Relaxed surfaces of TiZr3C4 (R-3m)

Miller indices refer to the conventional cell with roughly a = 3.3 Å, c = 63.8 Å. A slab's termination, or an adsorbate's site, needn't be the most stable one. Unless it was free, the lattice is the bulk crystal's, which may come from another functional.

A (1 0 -1 16) slab (32 C, 8 Ti and 24 Zr atoms), relaxed in RPBE:
64
Lattice="3.2913 0 0 0 26.2461 0 0 0 22.245" pbc="T T F"
C 0 16.112 7.511
C 0 19.494 7.481
C 0 22.868 7.526
C 0 3.359 7.634
Zr 1.646 17.801 7.56
Zr 1.646 21.183 7.585
Zr 1.646 24.551 7.639
C 0 26.235 7.581
Zr 1.646 1.672 7.691
Zr 1.646 14.427 7.686
Zr 1.646 5.048 7.752
C 0 6.741 7.751
C 0 12.781 7.772
C 0 9.79 7.908
Ti 1.646 8.284 7.982
Ti 1.646 11.298 8.003
C 1.646 17.816 9.823
C 1.646 14.478 9.941
Zr 0 16.141 9.876
Zr 0 19.488 9.858
C 1.646 21.163 9.858
Zr 0 22.838 9.911
C 1.646 24.516 9.912
C 1.646 1.625 9.965
Zr 0 3.301 10.018
C 1.646 4.968 10.023
Ti 0 12.942 10.017
Zr 0 26.194 9.965
Zr 0 6.632 10.083
C 1.646 8.302 10.067
Ti 0 9.85 10.114
C 1.646 11.394 10.073
Ti 1.646 14.576 12.131
Ti 1.646 11.484 12.228
C 0 13.031 12.172
C 0 16.123 12.178
Zr 1.646 17.794 12.162
C 0 19.457 12.222
Zr 1.646 21.125 12.227
Zr 1.646 1.588 12.334
C 0 9.947 12.304
C 0 22.801 12.28
Zr 1.646 24.477 12.28
C 0 26.156 12.332
C 0 3.263 12.387
Zr 1.646 4.937 12.387
C 0 6.609 12.422
Zr 1.646 8.285 12.369
Ti 0 13.128 14.242
C 1.646 14.636 14.337
Ti 0 16.142 14.263
C 1.646 11.644 14.473
C 1.646 17.685 14.494
Zr 0 19.378 14.493
Zr 0 9.999 14.559
C 1.646 21.066 14.611
Zr 0 22.754 14.553
Zr 0 26.121 14.606
C 1.646 1.558 14.719
Zr 0 3.243 14.66
Zr 0 6.625 14.685
C 1.646 8.313 14.734
C 1.646 24.437 14.664
C 1.646 4.931 14.764

A (1 0 -1 16) slab with H added as an adsorbate (64 C, 1 H, 16 Ti and 48 Zr atoms), relaxed in RPBE with the first 64 atoms held:
129
Lattice="6.5827 0 0 0 26.2461 0 0 0 22.245" pbc="T T F"
C 0 19.494 6.231
C 3.291 19.494 6.231
C 0 16.112 6.261
C 3.291 16.112 6.261
Zr 1.646 17.801 6.31
Zr 4.937 17.801 6.31
Zr 1.646 21.183 6.335
Zr 4.937 21.183 6.335
C 0 22.868 6.276
C 3.291 22.868 6.276
C 0 26.235 6.331
C 3.291 26.235 6.331
Zr 1.646 1.672 6.441
Zr 4.937 1.672 6.441
C 0 3.359 6.384
C 3.291 3.359 6.384
Zr 1.646 14.427 6.436
Zr 4.937 14.427 6.436
Zr 1.646 24.551 6.389
Zr 4.937 24.551 6.389
Zr 1.646 5.048 6.502
Zr 4.937 5.048 6.502
C 0 6.741 6.501
C 3.291 6.741 6.501
C 0 12.781 6.522
C 3.291 12.781 6.522
Ti 1.646 8.284 6.732
Ti 4.937 8.284 6.732
C 0 9.79 6.658
C 3.291 9.79 6.658
Ti 1.646 11.298 6.753
Ti 4.937 11.298 6.753
Zr 0 16.141 8.626
Zr 3.291 16.141 8.626
C 1.646 17.816 8.573
C 4.937 17.816 8.573
Zr 0 19.488 8.608
Zr 3.291 19.488 8.608
C 1.646 21.163 8.608
C 4.937 21.163 8.608
C 1.646 1.625 8.715
C 4.937 1.625 8.715
C 1.646 14.478 8.691
C 4.937 14.478 8.691
Zr 0 22.838 8.661
Zr 3.291 22.838 8.661
C 1.646 24.516 8.662
C 4.937 24.516 8.662
Zr 0 26.194 8.715
Zr 3.291 26.194 8.715
Zr 0 3.301 8.768
Zr 3.291 3.301 8.768
C 1.646 4.968 8.773
C 4.937 4.968 8.773
Zr 0 6.632 8.833
Zr 3.291 6.632 8.833
C 1.646 8.302 8.817
C 4.937 8.302 8.817
C 1.646 11.394 8.823
C 4.937 11.394 8.823
Ti 0 12.942 8.767
Ti 3.291 12.942 8.767
Ti 0 9.85 8.864
Ti 3.291 9.85 8.864
C -0.001 13.027 10.921
C 3.292 13.027 10.921
Ti 1.646 14.562 10.884
Ti 4.937 14.554 10.867
C 0 16.125 10.936
C 3.291 16.125 10.936
Zr 1.646 17.789 10.94
Zr 4.937 17.798 10.907
Ti 1.646 11.471 10.975
Ti 4.937 11.473 10.978
C 0.003 19.459 10.987
C 3.288 19.459 10.987
Zr 1.646 21.138 10.976
Zr 4.937 21.146 10.965
C 0 22.805 11.03
C 3.292 22.805 11.03
Zr 1.646 24.488 11.028
Zr 4.937 24.488 11.028
Zr 1.646 1.592 11.082
Zr 4.937 1.592 11.082
C 0 3.263 11.136
C 3.291 3.263 11.136
Zr 1.646 4.936 11.135
Zr 4.937 4.936 11.135
Zr 1.646 8.278 11.118
Zr 4.937 8.279 11.118
C 0 9.944 11.053
C 3.291 9.944 11.053
C 0 26.158 11.081
C 3.291 26.158 11.081
C 0 6.608 11.171
C 3.291 6.608 11.171
Ti 0.01 13.111 12.987
Ti 3.281 13.111 12.987
Ti 3.347 16.105 12.993
Ti 6.527 16.105 12.993
C 1.646 14.608 13.078
C 4.937 14.631 13.079
C 1.646 11.632 13.217
C 4.937 11.636 13.218
C 4.937 17.679 13.234
Zr 3.318 19.424 13.228
Zr 6.556 19.424 13.228
Zr 0 9.99 13.307
Zr 3.291 9.99 13.307
C 1.646 17.681 13.284
Zr 0.002 22.771 13.299
Zr 3.289 22.771 13.299
Zr 0 3.244 13.408
Zr 3.291 3.244 13.408
Zr 0 6.622 13.432
Zr 3.291 6.622 13.432
C 1.646 21.08 13.358
C 4.937 21.071 13.35
C 1.646 24.443 13.411
C 4.937 24.443 13.412
Zr 0 26.127 13.353
Zr 3.291 26.127 13.353
C 1.646 1.56 13.467
C 4.937 1.56 13.468
C 1.646 4.93 13.512
C 4.937 4.93 13.512
C 1.646 8.308 13.481
C 4.937 8.309 13.482
H 1.646 17.604 14.407

A (1 0 -1 16) slab with N added as an adsorbate (64 C, 1 N, 16 Ti and 48 Zr atoms), relaxed in RPBE with the first 64 atoms held:
129
Lattice="6.5827 0 0 0 26.2461 0 0 0 22.245" pbc="T T F"
C 0 19.494 6.231
C 3.291 19.494 6.231
C 0 16.112 6.261
C 3.291 16.112 6.261
Zr 1.646 17.801 6.31
Zr 4.937 17.801 6.31
Zr 1.646 21.183 6.335
Zr 4.937 21.183 6.335
C 0 22.868 6.276
C 3.291 22.868 6.276
C 0 26.235 6.331
C 3.291 26.235 6.331
Zr 1.646 1.672 6.441
Zr 4.937 1.672 6.441
C 0 3.359 6.384
C 3.291 3.359 6.384
Zr 1.646 14.427 6.436
Zr 4.937 14.427 6.436
Zr 1.646 24.551 6.389
Zr 4.937 24.551 6.389
Zr 1.646 5.048 6.502
Zr 4.937 5.048 6.502
C 0 6.741 6.501
C 3.291 6.741 6.501
C 0 12.781 6.522
C 3.291 12.781 6.522
Ti 1.646 8.284 6.732
Ti 4.937 8.284 6.732
C 0 9.79 6.658
C 3.291 9.79 6.658
Ti 1.646 11.298 6.753
Ti 4.937 11.298 6.753
Zr 0 16.141 8.626
Zr 3.291 16.141 8.626
C 1.646 17.816 8.573
C 4.937 17.816 8.573
Zr 0 19.488 8.608
Zr 3.291 19.488 8.608
C 1.646 21.163 8.608
C 4.937 21.163 8.608
C 1.646 1.625 8.715
C 4.937 1.625 8.715
C 1.646 14.478 8.691
C 4.937 14.478 8.691
Zr 0 22.838 8.661
Zr 3.291 22.838 8.661
C 1.646 24.516 8.662
C 4.937 24.516 8.662
Zr 0 26.194 8.715
Zr 3.291 26.194 8.715
Zr 0 3.301 8.768
Zr 3.291 3.301 8.768
C 1.646 4.968 8.773
C 4.937 4.968 8.773
Zr 0 6.632 8.833
Zr 3.291 6.632 8.833
C 1.646 8.302 8.817
C 4.937 8.302 8.817
C 1.646 11.394 8.823
C 4.937 11.394 8.823
Ti 0 12.942 8.767
Ti 3.291 12.942 8.767
Ti 0 9.85 8.864
Ti 3.291 9.85 8.864
C 3.292 13.035 10.921
C 6.581 13.035 10.921
Ti 1.645 14.582 10.879
Ti 4.937 14.581 10.878
C 0 16.125 10.926
C 3.29 16.125 10.927
Zr 1.645 17.794 10.91
Zr 4.936 17.794 10.91
Ti 1.645 11.495 10.975
Ti 4.937 11.496 10.974
C 0 19.457 10.971
C 3.291 19.457 10.971
Zr 1.645 21.119 10.975
Zr 4.936 21.12 10.975
C 3.291 22.797 11.029
C 6.582 22.796 11.029
Zr 1.645 24.466 11.026
Zr 4.937 24.466 11.025
Zr 1.646 1.575 11.083
Zr 4.942 1.571 11.072
C 0 3.254 11.147
Zr 1.646 4.936 11.141
Zr 1.646 8.299 11.118
Zr 4.942 8.304 11.107
C 3.292 9.954 11.055
C 6.582 9.954 11.056
C 3.291 26.149 11.083
C 6.581 26.149 11.085
C 3.296 3.253 11.156
Zr 4.947 4.938 11.16
C 0.002 6.618 11.185
C 3.295 6.62 11.19
Ti 0 13.141 12.987
Ti 3.29 13.141 12.988
Ti 3.29 16.145 13.01
Ti 6.58 16.145 13.011
C 1.644 14.639 13.082
C 4.936 14.641 13.086
C 1.641 11.651 13.215
C 4.932 11.652 13.222
C 1.646 17.688 13.245
C 4.937 17.688 13.239
Zr 3.29 19.374 13.241
Zr 6.581 19.374 13.242
Zr 0.001 10.034 13.306
Zr 3.287 10.032 13.303
Zr 3.289 22.742 13.302
Zr 6.581 22.741 13.301
Zr 3.339 3.15 13.411
Zr 6.545 3.168 13.431
Zr 3.341 6.72 13.436
C 1.645 21.065 13.358
C 4.936 21.065 13.361
C 1.641 24.431 13.404
C 4.932 24.428 13.411
Zr 0.001 26.087 13.354
Zr 3.286 26.089 13.35
C 1.629 1.529 13.464
C 4.928 1.562 13.456
C 1.658 4.936 13.464
C 4.861 4.931 13.503
Zr 6.545 6.705 13.456
C 1.629 8.339 13.482
C 4.93 8.31 13.474
N 1.188 4.905 14.643

A (1 0 -1 16) slab with N added as an adsorbate (64 C, 1 N, 16 Ti and 48 Zr atoms), relaxed in RPBE with the first 64 atoms held:
129
Lattice="6.5827 0 0 0 26.2461 0 0 0 22.245" pbc="T T F"
C 0 19.494 6.231
C 3.291 19.494 6.231
C 0 16.112 6.261
C 3.291 16.112 6.261
Zr 1.646 17.801 6.31
Zr 4.937 17.801 6.31
Zr 1.646 21.183 6.335
Zr 4.937 21.183 6.335
C 0 22.868 6.276
C 3.291 22.868 6.276
C 0 26.235 6.331
C 3.291 26.235 6.331
Zr 1.646 1.672 6.441
Zr 4.937 1.672 6.441
C 0 3.359 6.384
C 3.291 3.359 6.384
Zr 1.646 14.427 6.436
Zr 4.937 14.427 6.436
Zr 1.646 24.551 6.389
Zr 4.937 24.551 6.389
Zr 1.646 5.048 6.502
Zr 4.937 5.048 6.502
C 0 6.741 6.501
C 3.291 6.741 6.501
C 0 12.781 6.522
C 3.291 12.781 6.522
Ti 1.646 8.284 6.732
Ti 4.937 8.284 6.732
C 0 9.79 6.658
C 3.291 9.79 6.658
Ti 1.646 11.298 6.753
Ti 4.937 11.298 6.753
Zr 0 16.141 8.626
Zr 3.291 16.141 8.626
C 1.646 17.816 8.573
C 4.937 17.816 8.573
Zr 0 19.488 8.608
Zr 3.291 19.488 8.608
C 1.646 21.163 8.608
C 4.937 21.163 8.608
C 1.646 1.625 8.715
C 4.937 1.625 8.715
C 1.646 14.478 8.691
C 4.937 14.478 8.691
Zr 0 22.838 8.661
Zr 3.291 22.838 8.661
C 1.646 24.516 8.662
C 4.937 24.516 8.662
Zr 0 26.194 8.715
Zr 3.291 26.194 8.715
Zr 0 3.301 8.768
Zr 3.291 3.301 8.768
C 1.646 4.968 8.773
C 4.937 4.968 8.773
Zr 0 6.632 8.833
Zr 3.291 6.632 8.833
C 1.646 8.302 8.817
C 4.937 8.302 8.817
C 1.646 11.394 8.823
C 4.937 11.394 8.823
Ti 0 12.942 8.767
Ti 3.291 12.942 8.767
Ti 0 9.85 8.864
Ti 3.291 9.85 8.864
C 0 13.023 10.92
C 3.291 13.023 10.92
Ti 4.937 14.544 10.852
Ti 1.646 14.561 10.882
C 3.293 16.118 10.939
C 6.581 16.118 10.939
Zr 1.646 17.791 10.929
Zr 4.937 17.806 10.915
Ti 1.646 11.468 10.972
Ti 4.937 11.466 10.975
C 3.292 19.46 10.986
C 6.582 19.46 10.987
Zr 1.646 21.133 10.986
Zr 4.937 21.14 10.968
C 3.296 22.81 11.028
C 6.578 22.81 11.028
Zr 1.646 24.491 11.024
Zr 4.937 24.487 11.025
Zr 1.646 1.593 11.08
Zr 4.937 1.594 11.08
C 0 3.266 11.136
C 3.291 3.266 11.136
Zr 1.646 4.938 11.134
Zr 4.937 4.937 11.134
Zr 1.646 8.277 11.117
Zr 4.937 8.278 11.116
C 3.292 9.942 11.053
C 6.582 9.942 11.053
C 0.001 26.164 11.08
C 3.291 26.164 11.08
C 0 6.609 11.171
C 3.291 6.609 11.171
Ti 0.017 13.092 12.987
Ti 3.274 13.092 12.987
Ti 3.402 16.061 12.993
Ti 6.472 16.061 12.993
C 1.646 14.62 13.099
C 4.937 14.629 13.063
C 1.646 11.636 13.211
C 4.937 11.638 13.224
C 4.937 17.668 13.226
Zr 3.292 9.984 13.307
Zr 6.582 9.984 13.307
C 1.645 17.634 13.338
Zr 3.334 19.468 13.271
Zr 6.54 19.468 13.271
C 1.646 21.144 13.32
Zr 0.002 22.789 13.299
Zr 3.289 22.789 13.299
Zr 0 3.248 13.409
Zr 3.291 3.248 13.409
Zr 0 6.624 13.433
Zr 3.292 6.624 13.433
C 4.937 21.073 13.387
C 1.646 24.456 13.409
C 4.937 24.471 13.405
Zr 0 26.133 13.353
Zr 3.291 26.133 13.353
C 1.646 1.572 13.464
C 4.937 1.567 13.471
C 1.646 4.931 13.518
C 4.937 4.932 13.509
C 1.646 8.308 13.481
C 4.937 8.308 13.484
N 1.646 18.237 14.447
